Relaxed surfaces of Sb16Se21S3 (P-1)

Miller indices refer to the conventional cell with roughly a = 14.1 Å, b = 14.1 Å, c = 15.0 Å, alpha = 107.7°, beta = 107.6°, gamma = 110.7°. A slab's termination, or an adsorbate's site, needn't be the most stable one. Unless it was free, the lattice is the bulk crystal's, which may come from another functional.

A (001) slab (6 S, 32 Sb and 42 Se atoms), relaxed in r2SCAN+rVV10 with the first 40 atoms held:
80
Lattice="14.0462 0 0 -5.0677 13.1017 0 0 0 25.3295" pbc="T T F"
Se 10.551 1.189 5.873
Se 0.999 7.715 5.865
Se 3.274 11.014 5.853
S -1.278 4.463 6.027
Sb 8.013 0.541 6.671
Se 0.087 1.125 6.725
Sb 10.318 3.833 6.725
Se 2.322 4.399 6.707
Se 4.63 7.68 6.723
Sb 0.736 10.299 6.666
Se 6.88 10.924 6.685
Sb -1.598 7.024 6.766
Se 5.179 0.039 7.77
Se 7.49 3.328 7.761
Se -2.08 9.801 7.794
Sb 12.007 0.163 7.939
Sb 0.143 3.511 7.948
S 9.872 6.479 7.895
Sb 2.436 6.741 7.939
Sb 4.717 10.021 7.934
Sb 4.549 2.884 8.78
Sb 6.736 6.224 8.795
Sb 8.982 9.465 8.789
Sb -2.811 12.765 8.784
S 8.691 0.04 8.953
Se 11.075 3.187 9.081
Se -0.669 6.483 9.077
Se 1.533 9.818 9.057
Se 4.513 5.348 9.938
Se 8.943 11.871 9.931
Se 2.265 2.066 9.953
Se 6.707 8.64 9.981
Sb 8.321 2.633 10.113
Sb 1.121 12.547 10.077
Sb 10.64 5.912 10.156
Sb -1.201 9.265 10.176
S 5.814 2.04 10.778
Se 8.025 5.321 10.917
Se 10.241 8.593 10.933
Se -1.54 11.897 10.929
Se 11.621 0.423 11.805
Se -0.149 3.727 11.818
Se 2.105 6.992 11.832
Se 4.304 10.286 11.815
Sb 0.201 1.049 12.606
Sb 2.508 4.304 12.639
Sb 4.723 7.628 12.644
Sb 6.949 10.834 12.675
Se 8.069 0.483 12.863
Se 10.377 3.774 12.91
Se -1.462 7.021 12.889
Se 0.752 10.253 12.91
Se 2.926 1.583 13.693
Se 5.191 4.89 13.701
Se -4.401 11.42 13.729
S 7.286 8.26 13.809
Sb 10.413 1.284 13.98
Sb -1.359 4.56 14.004
Sb 0.851 7.816 14.001
Sb 3.085 11.125 13.995
Sb 6.114 1.829 14.834
Se 13.343 1.674 14.948
S 1.665 4.87 14.861
Sb 8.378 5.118 14.861
Sb 10.602 8.356 14.873
Sb -1.207 11.646 14.869
Se 3.779 8.241 14.98
Se 6.008 11.532 14.987
Sb 2.118 2.201 16.047
Se 8.253 2.787 16.092
Sb 4.336 5.421 16.06
Se 10.508 6.03 16.145
Sb 6.56 8.733 16.078
Se -1.321 9.305 16.123
Sb 8.872 11.971 16.112
Se 0.945 12.598 16.102
Se 4.642 2.833 16.926
Se 6.856 6.126 16.912
Se 9.116 9.373 16.938
Se -2.667 12.69 16.942

A (001) slab with H added as an adsorbate (1 H, 6 S, 32 Sb and 42 Se atoms), relaxed in r2SCAN+rVV10 with the first 40 atoms held:
81
Lattice="14.0462 0 0 -5.0677 13.1017 0 0 0 25.3295" pbc="T T F"
Se 4.67 2.811 5.885
Se 6.884 6.104 5.894
Se 9.141 9.352 5.872
Se -2.639 12.666 5.868
Se 8.267 2.777 6.745
Sb 4.346 5.405 6.74
Se 10.521 6.019 6.703
Sb 6.573 8.719 6.718
Se -1.312 9.292 6.727
Sb 8.885 11.962 6.692
Se 0.956 12.587 6.732
Sb 2.13 2.191 6.754
Se 13.359 1.665 7.834
Se 3.793 8.222 7.801
Se 6.033 11.516 7.797
S 1.69 4.848 7.916
Sb 6.109 1.827 7.988
Sb 8.363 5.12 7.959
Sb 10.587 8.364 7.954
Sb -1.22 11.656 7.953
Sb 10.403 1.286 8.814
Sb -1.391 4.571 8.796
Sb 0.834 7.83 8.8
Sb 3.08 11.128 8.784
S 7.302 8.24 8.981
Se 2.944 1.567 9.1
Se 5.209 4.872 9.092
Se -4.377 11.407 9.066
Se 10.396 3.741 9.95
Se 0.8 10.242 9.942
Se 8.105 0.449 9.981
Se -1.437 6.999 9.972
Sb 4.732 7.621 10.142
Sb 6.951 10.825 10.121
Sb 0.199 1.055 10.186
Sb 2.51 4.3 10.151
Se -0.127 3.714 10.947
Se 2.128 6.967 10.932
Se 4.334 10.265 10.939
Se 11.647 0.401 10.962
Se 10.273 8.631 11.831
Se 8.006 5.325 11.861
Se -1.554 11.856 11.852
S 5.807 2.057 12.007
Sb -1.131 9.256 12.526
Sb 8.359 2.655 12.626
Sb 10.664 5.914 12.632
Sb 1.183 12.545 12.72
Se 2.26 2.06 12.894
Se 4.505 5.366 12.921
Se 6.722 8.635 12.881
Se 8.92 11.868 12.914
Se 11.064 3.207 13.674
Se 1.571 9.827 13.727
S 8.692 0.033 13.815
Se -0.696 6.427 13.757
Sb 4.594 2.885 14.024
Sb 6.772 6.208 14.028
Sb 9.014 9.399 14.012
Sb -2.817 12.758 13.998
Sb 12.103 0.059 14.819
Sb 0.333 3.349 14.819
S 9.833 6.549 14.861
Sb 2.496 6.701 14.867
Sb 4.794 9.968 14.866
Se 5.189 0.037 15.013
Se 7.52 3.304 15.022
Se -2.011 9.809 14.993
Sb -1.644 7.348 15.926
Sb 10.22 3.732 16.027
Sb 7.996 0.514 16.101
Se 0.167 1.012 16.08
Se 2.379 4.369 16.122
Se 4.637 7.661 16.114
Sb 0.847 10.333 16.146
Se 6.912 10.9 16.148
S -1.234 4.282 16.798
Se 10.53 1.188 16.894
Se 0.971 7.759 16.91
Se 3.329 11.02 16.954
H -1.078 3.243 17.641

A (001) slab with H added as an adsorbate (1 H, 6 S, 32 Sb and 42 Se atoms), relaxed in r2SCAN+rVV10 with the first 40 atoms held:
81
Lattice="14.0462 0 0 -5.0677 13.1017 0 0 0 25.3295" pbc="T T F"
Se 4.67 2.811 5.885
Se 6.884 6.104 5.894
Se 9.141 9.352 5.872
Se -2.639 12.666 5.868
Se 8.267 2.777 6.745
Sb 4.346 5.405 6.74
Se 10.521 6.019 6.703
Sb 6.573 8.719 6.718
Se -1.312 9.292 6.727
Sb 8.885 11.962 6.692
Se 0.956 12.587 6.732
Sb 2.13 2.191 6.754
Se 13.359 1.665 7.834
Se 3.793 8.222 7.801
Se 6.033 11.516 7.797
S 1.69 4.848 7.916
Sb 6.109 1.827 7.988
Sb 8.363 5.12 7.959
Sb 10.587 8.364 7.954
Sb -1.22 11.656 7.953
Sb 10.403 1.286 8.814
Sb -1.391 4.571 8.796
Sb 0.834 7.83 8.8
Sb 3.08 11.128 8.784
S 7.302 8.24 8.981
Se 2.944 1.567 9.1
Se 5.209 4.872 9.092
Se -4.377 11.407 9.066
Se 10.396 3.741 9.95
Se 0.8 10.242 9.942
Se 8.105 0.449 9.981
Se -1.437 6.999 9.972
Sb 4.732 7.621 10.142
Sb 6.951 10.825 10.121
Sb 0.199 1.055 10.186
Sb 2.51 4.3 10.151
Se -0.127 3.714 10.947
Se 2.128 6.967 10.932
Se 4.334 10.265 10.939
Se 11.647 0.401 10.962
Se 10.243 8.6 11.841
Se -1.516 11.896 11.834
Se 8.011 5.32 11.862
S 5.822 2.033 11.997
Sb 8.388 2.644 12.644
Sb 10.661 5.911 12.623
Sb -1.154 9.196 12.575
Sb 1.175 12.509 12.711
Se 2.309 2.02 12.879
Se 4.519 5.35 12.924
Se 6.7 8.644 12.863
Se 8.952 11.854 12.926
Se 11.057 3.224 13.734
Se -0.722 6.501 13.724
Se 1.553 9.79 13.727
S 8.721 0.025 13.831
Sb 4.7 2.864 14.046
Sb 6.761 6.226 14.014
Sb 8.997 9.43 14.013
Sb -2.728 12.616 14.031
Sb 0.626 3.188 14.614
Sb 4.789 9.977 14.848
Sb 12.096 0.122 14.856
S 9.853 6.491 14.892
Sb 2.513 6.674 14.873
Se 5.207 0.019 15.016
Se 7.472 3.31 15.009
Se -2.067 9.834 14.959
Sb 10.156 3.823 16.046
Sb -1.663 7.172 15.994
Sb 8.053 0.476 16.128
Se 0.181 1.069 16.099
Se 2.431 4.331 16.122
Se 4.646 7.666 16.101
Sb 0.801 10.275 16.138
Se 6.899 10.918 16.135
S -1.373 4.534 16.716
Se 10.556 1.208 16.909
Se 0.979 7.696 16.92
Se 3.304 10.987 16.954
H -1.571 4.673 18.043

A (001) slab with H added as an adsorbate (1 H, 6 S, 32 Sb and 42 Se atoms), relaxed in r2SCAN+rVV10 with the first 40 atoms held:
81
Lattice="14.0462 0 0 -5.0677 13.1017 0 0 0 25.3295" pbc="T T F"
Se 4.67 2.811 5.885
Se 6.884 6.104 5.894
Se 9.141 9.352 5.872
Se -2.639 12.666 5.868
Se 8.267 2.777 6.745
Sb 4.346 5.405 6.74
Se 10.521 6.019 6.703
Sb 6.573 8.719 6.718
Se -1.312 9.292 6.727
Sb 8.885 11.962 6.692
Se 0.956 12.587 6.732
Sb 2.13 2.191 6.754
Se 13.359 1.665 7.834
Se 3.793 8.222 7.801
Se 6.033 11.516 7.797
S 1.69 4.848 7.916
Sb 6.109 1.827 7.988
Sb 8.363 5.12 7.959
Sb 10.587 8.364 7.954
Sb -1.22 11.656 7.953
Sb 10.403 1.286 8.814
Sb -1.391 4.571 8.796
Sb 0.834 7.83 8.8
Sb 3.08 11.128 8.784
S 7.302 8.24 8.981
Se 2.944 1.567 9.1
Se 5.209 4.872 9.092
Se -4.377 11.407 9.066
Se 10.396 3.741 9.95
Se 0.8 10.242 9.942
Se 8.105 0.449 9.981
Se -1.437 6.999 9.972
Sb 4.732 7.621 10.142
Sb 6.951 10.825 10.121
Sb 0.199 1.055 10.186
Sb 2.51 4.3 10.151
Se -0.127 3.714 10.947
Se 2.128 6.967 10.932
Se 4.334 10.265 10.939
Se 11.647 0.401 10.962
Se 10.223 8.589 11.848
Se 8.004 5.342 11.868
Se -1.566 11.909 11.85
S 5.859 2.069 11.952
Sb 8.315 2.654 12.613
Sb 10.68 5.942 12.605
Sb -1.209 9.287 12.571
Sb 1.187 12.472 12.712
Se 2.292 2.104 12.913
Se 6.697 8.657 12.882
Se 8.913 11.849 12.914
Se 4.484 5.376 12.958
Se 11.182 3.133 13.734
Se -0.664 6.498 13.684
Se 1.553 9.812 13.728
S 8.666 0.035 13.817
Sb 4.647 2.824 13.961
Sb 6.735 6.231 14.024
Sb 8.987 9.453 14.037
Sb -2.817 12.784 14.008
Sb 11.997 0.066 14.844
Sb -0.134 3.487 14.778
S 9.907 6.449 14.894
Sb 2.496 6.888 14.859
Sb 4.797 10.041 14.891
Se 5.182 0.029 14.982
Se 7.554 3.325 15.008
Se -2.065 9.799 14.984
Se 0.019 1.142 16.018
Sb -1.667 7.068 15.966
Sb 7.995 0.536 16.115
Sb 10.277 3.776 16.058
Se 2.365 4.425 16.057
Se 4.657 7.723 16.113
Sb 0.741 10.336 16.121
Se 6.919 10.892 16.185
S -1.288 4.481 16.766
Se 10.513 1.154 16.915
Se 0.989 7.761 16.917
Se 3.262 11.038 16.949
H 1.637 4.976 17.208

A (001) slab with H added as an adsorbate (1 H, 6 S, 32 Sb and 42 Se atoms), relaxed in r2SCAN+rVV10 with the first 40 atoms held:
81
Lattice="14.0462 0 0 -5.0677 13.1017 0 0 0 25.3295" pbc="T T F"
Se 10.551 1.189 5.873
Se 0.999 7.715 5.865
Se 3.274 11.014 5.853
S -1.278 4.463 6.027
Sb 8.013 0.541 6.671
Se 0.087 1.125 6.725
Sb 10.318 3.833 6.725
Se 2.322 4.399 6.707
Se 4.63 7.68 6.723
Sb 0.736 10.299 6.666
Se 6.88 10.924 6.685
Sb -1.598 7.024 6.766
Se 5.179 0.039 7.77
Se 7.49 3.328 7.761
Se -2.08 9.801 7.794
Sb 12.007 0.163 7.939
Sb 0.143 3.511 7.948
S 9.872 6.479 7.895
Sb 2.436 6.741 7.939
Sb 4.717 10.021 7.934
Sb 4.549 2.884 8.78
Sb 6.736 6.224 8.795
Sb 8.982 9.465 8.789
Sb -2.811 12.765 8.784
S 8.691 0.04 8.953
Se 11.075 3.187 9.081
Se -0.669 6.483 9.077
Se 1.533 9.818 9.057
Se 4.513 5.348 9.938
Se 8.943 11.871 9.931
Se 2.265 2.066 9.953
Se 6.707 8.64 9.981
Sb 8.321 2.633 10.113
Sb 1.121 12.547 10.077
Sb 10.64 5.912 10.156
Sb -1.201 9.265 10.176
S 5.814 2.04 10.778
Se 8.025 5.321 10.917
Se 10.241 8.593 10.933
Se -1.54 11.897 10.929
Se -0.11 3.717 11.841
Se 11.719 0.37 11.859
Se 2.157 6.947 11.872
Se 4.402 10.218 11.872
Sb 2.54 4.281 12.581
Sb 0.312 1.053 12.682
Sb 4.808 7.542 12.707
Sb 7.035 10.804 12.656
Se -1.459 7.051 12.829
Se 8.182 0.4 12.897
Se 10.366 3.685 12.857
Se 0.85 10.255 12.881
Se 3.017 1.568 13.784
Se 5.222 4.801 13.756
S 7.339 8.183 13.84
Se -4.305 11.415 13.755
Sb -1.495 4.63 13.941
Sb 10.534 1.247 14.039
Sb 0.807 7.861 13.982
Sb 3.172 11.05 14.047
Sb 6.345 1.668 14.788
Sb 8.437 5.037 14.836
Sb -1.058 11.569 14.834
S 1.655 4.907 14.874
Sb 10.593 8.372 14.856
Se -0.623 1.707 15.01
H 0.894 3.776 14.971
Se 3.825 8.133 15.041
Se 6.132 11.466 15.033
Se 8.395 2.724 16.091
Se 10.55 6.012 16.078
Sb 6.568 8.705 16.076
Se -1.274 9.244 16.074
Sb 8.906 11.956 16.111
Se 1.076 12.484 16.105
Sb 4.571 5.269 16.196
Sb 2.436 1.939 16.266
Se 9.15 9.358 16.943
Se 4.894 2.676 17.016
Se 6.981 6.046 16.96
Se -2.509 12.531 17.011

A (001) slab with H added as an adsorbate (1 H, 6 S, 32 Sb and 42 Se atoms), relaxed in r2SCAN+rVV10 with the first 40 atoms held:
81
Lattice="14.0462 0 0 -5.0677 13.1017 0 0 0 25.3295" pbc="T T F"
Se 10.551 1.189 5.873
Se 0.999 7.715 5.865
Se 3.274 11.014 5.853
S -1.278 4.463 6.027
Sb 8.013 0.541 6.671
Se 0.087 1.125 6.725
Sb 10.318 3.833 6.725
Se 2.322 4.399 6.707
Se 4.63 7.68 6.723
Sb 0.736 10.299 6.666
Se 6.88 10.924 6.685
Sb -1.598 7.024 6.766
Se 5.179 0.039 7.77
Se 7.49 3.328 7.761
Se -2.08 9.801 7.794
Sb 12.007 0.163 7.939
Sb 0.143 3.511 7.948
S 9.872 6.479 7.895
Sb 2.436 6.741 7.939
Sb 4.717 10.021 7.934
Sb 4.549 2.884 8.78
Sb 6.736 6.224 8.795
Sb 8.982 9.465 8.789
Sb -2.811 12.765 8.784
S 8.691 0.04 8.953
Se 11.075 3.187 9.081
Se -0.669 6.483 9.077
Se 1.533 9.818 9.057
Se 4.513 5.348 9.938
Se 8.943 11.871 9.931
Se 2.265 2.066 9.953
Se 6.707 8.64 9.981
Sb 8.321 2.633 10.113
Sb 1.121 12.547 10.077
Sb 10.64 5.912 10.156
Sb -1.201 9.265 10.176
S 5.814 2.04 10.778
Se 8.025 5.321 10.917
Se 10.241 8.593 10.933
Se -1.54 11.897 10.929
Se 11.617 0.428 11.818
Se -0.102 3.668 11.768
Se 2.116 6.995 11.834
Se 4.323 10.294 11.835
Sb 0.231 1.034 12.544
Sb 2.581 4.273 12.612
Sb 4.714 7.631 12.605
Sb 6.927 10.832 12.638
Se 8.078 0.475 12.868
Se -1.445 6.975 12.893
Se 0.783 10.267 12.903
Se 10.395 3.801 12.968
Se 2.92 1.592 13.672
Se 5.224 4.864 13.71
S 7.296 8.248 13.818
Se -4.298 11.333 13.769
Sb -1.257 4.51 13.931
Sb 10.394 1.325 13.987
Sb 0.824 7.819 13.989
Sb 3.062 11.15 14.02
Sb 6.113 1.761 14.84
S 1.701 4.867 14.823
Sb 10.497 8.623 14.821
Se 13.386 1.608 14.919
Sb 8.166 5.086 14.884
Sb -1.146 11.688 14.856
Se 3.808 8.216 14.978
Se 6.068 11.513 14.998
Sb 2.119 2.191 16.047
Sb 4.274 5.398 16.043
Sb 6.48 8.787 16.035
Se 8.214 2.761 16.085
Se 10.472 5.978 16.103
Se -1.354 9.351 16.054
Sb 8.884 12.032 16.09
Se 1 12.569 16.136
Se 4.628 2.817 16.916
Se 6.803 6.127 16.932
Se 9.1 9.381 16.943
Se -2.636 12.721 16.934
H 9.757 6.52 17.268

A (001) slab (6 S, 32 Sb and 42 Se atoms), relaxed in HSE06+D4 with the first 40 atoms held:
80
Lattice="14.0462 0 0 -5.0677 13.1017 0 0 0 25.3295" pbc="T T F"
Se 4.67 2.811 5.885
Se 6.884 6.104 5.894
Se 9.141 9.352 5.872
Se -2.639 12.666 5.868
Se 8.267 2.777 6.745
Sb 4.346 5.405 6.74
Se 10.521 6.019 6.703
Sb 6.573 8.719 6.718
Se -1.312 9.292 6.727
Sb 8.885 11.962 6.692
Se 0.956 12.587 6.732
Sb 2.13 2.191 6.754
Se 13.359 1.665 7.834
Se 3.793 8.222 7.801
Se 6.033 11.516 7.797
S 1.69 4.848 7.916
Sb 6.109 1.827 7.988
Sb 8.363 5.12 7.959
Sb 10.587 8.364 7.954
Sb -1.22 11.656 7.953
Sb 10.403 1.286 8.814
Sb -1.391 4.571 8.796
Sb 0.834 7.83 8.8
Sb 3.08 11.128 8.784
S 7.302 8.24 8.981
Se 2.944 1.567 9.1
Se 5.209 4.872 9.092
Se -4.377 11.407 9.066
Se 10.396 3.741 9.95
Se 0.8 10.242 9.942
Se 8.105 0.449 9.981
Se -1.437 6.999 9.972
Sb 4.732 7.621 10.142
Sb 6.951 10.825 10.121
Sb 0.199 1.055 10.186
Sb 2.51 4.3 10.151
Se -0.127 3.714 10.947
Se 2.128 6.967 10.932
Se 4.334 10.265 10.939
Se 11.647 0.401 10.962
Se 8.006 5.331 11.692
Se 10.232 8.606 11.674
Se -1.562 11.903 11.683
S 5.792 2.055 11.836
Sb 8.299 2.651 12.515
Sb 10.63 5.92 12.475
Sb -1.211 9.269 12.457
Sb 1.091 12.558 12.556
Se 2.241 2.075 12.74
Se 6.692 8.645 12.726
Se 4.502 5.372 12.759
Se 8.923 11.874 12.768
Se 11.024 3.217 13.52
Se -0.717 6.518 13.521
Se 1.487 9.851 13.563
S 8.632 0.074 13.66
Sb 4.556 2.88 13.823
Sb 6.761 6.209 13.818
Sb 9.006 9.444 13.82
Sb -2.801 12.75 13.82
Sb 11.991 0.163 14.721
Sb 0.124 3.514 14.719
S 9.844 6.501 14.703
Sb 2.428 6.756 14.729
Sb 4.706 10.03 14.736
Se 5.154 0.055 14.84
Se 7.46 3.339 14.843
Se -2.1 9.819 14.81
Sb -1.624 7.041 15.826
Sb 7.979 0.561 15.929
Se 0.028 1.164 15.945
Sb 10.289 3.846 15.868
Sb 0.706 10.317 15.939
Se 2.257 4.439 15.961
Se 4.573 7.714 15.954
Se 6.83 10.961 15.987
S -1.347 4.507 16.575
Se 10.486 1.23 16.726
Se 0.934 7.757 16.743
Se 3.21 11.059 16.755

A (001) slab with H added as an adsorbate (1 H, 6 S, 32 Sb and 42 Se atoms), relaxed in HSE06+D4 with the first 40 atoms held:
81
Lattice="14.0462 0 0 -5.0677 13.1017 0 0 0 25.3295" pbc="T T F"
Se 4.67 2.811 5.885
Se 6.884 6.104 5.894
Se 9.141 9.352 5.872
Se -2.639 12.666 5.868
Se 8.267 2.777 6.745
Sb 4.346 5.405 6.74
Se 10.521 6.019 6.703
Sb 6.573 8.719 6.718
Se -1.312 9.292 6.727
Sb 8.885 11.962 6.692
Se 0.956 12.587 6.732
Sb 2.13 2.191 6.754
Se 13.359 1.665 7.834
Se 3.793 8.222 7.801
Se 6.033 11.516 7.797
S 1.69 4.848 7.916
Sb 6.109 1.827 7.988
Sb 8.363 5.12 7.959
Sb 10.587 8.364 7.954
Sb -1.22 11.656 7.953
Sb 10.403 1.286 8.814
Sb -1.391 4.571 8.796
Sb 0.834 7.83 8.8
Sb 3.08 11.128 8.784
S 7.302 8.24 8.981
Se 2.944 1.567 9.1
Se 5.209 4.872 9.092
Se -4.377 11.407 9.066
Se 10.396 3.741 9.95
Se 0.8 10.242 9.942
Se 8.105 0.449 9.981
Se -1.437 6.999 9.972
Sb 4.732 7.621 10.142
Sb 6.951 10.825 10.121
Sb 0.199 1.055 10.186
Sb 2.51 4.3 10.151
Se -0.127 3.714 10.947
Se 2.128 6.967 10.932
Se 4.334 10.265 10.939
Se 11.647 0.401 10.962
Se -1.553 11.912 11.65
Se 8 5.344 11.697
Se 10.223 8.609 11.673
S 5.806 2.063 11.813
Sb -1.204 9.233 12.41
Sb 8.349 2.686 12.465
Sb 10.646 5.93 12.473
Sb 1.123 12.552 12.533
Se 2.308 2.031 12.735
Se 6.69 8.647 12.706
Se 4.518 5.378 12.759
Se 8.929 11.852 12.764
Se 10.99 3.266 13.521
Se -0.788 6.566 13.509
Se 1.476 9.853 13.509
S 8.626 0.082 13.599
Sb 4.695 2.908 13.836
Sb 6.757 6.238 13.818
Sb 8.984 9.43 13.816
Sb -2.769 12.623 13.821
Sb 0.653 3.18 14.475
Sb 12.086 0.107 14.687
S 9.849 6.503 14.72
Sb 2.508 6.689 14.717
Sb 4.776 10 14.678
Se 5.177 0.045 14.83
Se 7.467 3.33 14.83
Se -2.091 9.847 14.787
Sb 10.141 3.815 15.848
Sb -1.683 7.196 15.794
Sb 8.006 0.502 15.893
Se 0.161 1.053 15.907
Se 2.454 4.364 15.939
Se 4.608 7.703 15.914
Sb 0.771 10.299 15.915
Se 6.863 10.93 15.952
S -1.405 4.568 16.443
Se 10.5 1.224 16.664
Se 0.931 7.736 16.687
Se 3.25 11.035 16.709
H -1.564 4.684 17.772

A (001) slab with H added as an adsorbate (1 H, 6 S, 32 Sb and 42 Se atoms), relaxed in HSE06+D4 with the first 40 atoms held:
81
Lattice="14.0462 0 0 -5.0677 13.1017 0 0 0 25.3295" pbc="T T F"
Se 4.67 2.811 5.885
Se 6.884 6.104 5.894
Se 9.141 9.352 5.872
Se -2.639 12.666 5.868
Se 8.267 2.777 6.745
Sb 4.346 5.405 6.74
Se 10.521 6.019 6.703
Sb 6.573 8.719 6.718
Se -1.312 9.292 6.727
Sb 8.885 11.962 6.692
Se 0.956 12.587 6.732
Sb 2.13 2.191 6.754
Se 13.359 1.665 7.834
Se 3.793 8.222 7.801
Se 6.033 11.516 7.797
S 1.69 4.848 7.916
Sb 6.109 1.827 7.988
Sb 8.363 5.12 7.959
Sb 10.587 8.364 7.954
Sb -1.22 11.656 7.953
Sb 10.403 1.286 8.814
Sb -1.391 4.571 8.796
Sb 0.834 7.83 8.8
Sb 3.08 11.128 8.784
S 7.302 8.24 8.981
Se 2.944 1.567 9.1
Se 5.209 4.872 9.092
Se -4.377 11.407 9.066
Se 10.396 3.741 9.95
Se 0.8 10.242 9.942
Se 8.105 0.449 9.981
Se -1.437 6.999 9.972
Sb 4.732 7.621 10.142
Sb 6.951 10.825 10.121
Sb 0.199 1.055 10.186
Sb 2.51 4.3 10.151
Se -0.127 3.714 10.947
Se 2.128 6.967 10.932
Se 4.334 10.265 10.939
Se 11.647 0.401 10.962
Se 8.001 5.342 11.688
Se 10.264 8.643 11.659
Se -1.556 11.868 11.688
S 5.813 2.072 11.829
Sb 8.326 2.694 12.444
Sb -1.18 9.271 12.364
Sb 10.645 5.938 12.475
Sb 1.16 12.554 12.548
Se 6.721 8.637 12.715
Se 2.273 2.067 12.756
Se 4.504 5.376 12.764
Se 8.918 11.876 12.754
Se 11.01 3.262 13.474
Se -0.752 6.493 13.539
Se 1.514 9.879 13.528
S 8.628 0.08 13.604
Sb 4.606 2.888 13.822
Sb 6.765 6.219 13.822
Sb 9.012 9.421 13.809
Sb -2.819 12.745 13.81
Sb 12.1 0.076 14.661
Sb 0.334 3.361 14.685
S 9.816 6.58 14.675
Sb 2.479 6.722 14.714
Sb 4.778 10.002 14.697
Se 5.179 0.054 14.833
Se 7.513 3.326 14.836
Se -2.039 9.833 14.833
Sb -1.64 7.372 15.727
Sb 10.207 3.762 15.825
Sb 7.979 0.545 15.885
Se 0.146 1.03 15.905
Se 4.599 7.708 15.92
Sb 0.832 10.36 15.94
Se 2.353 4.407 15.952
Se 6.884 10.928 15.958
S -1.279 4.276 16.623
Se 10.493 1.227 16.665
Se 0.931 7.797 16.694
Se 3.294 11.068 16.731
H -1.147 3.182 17.399
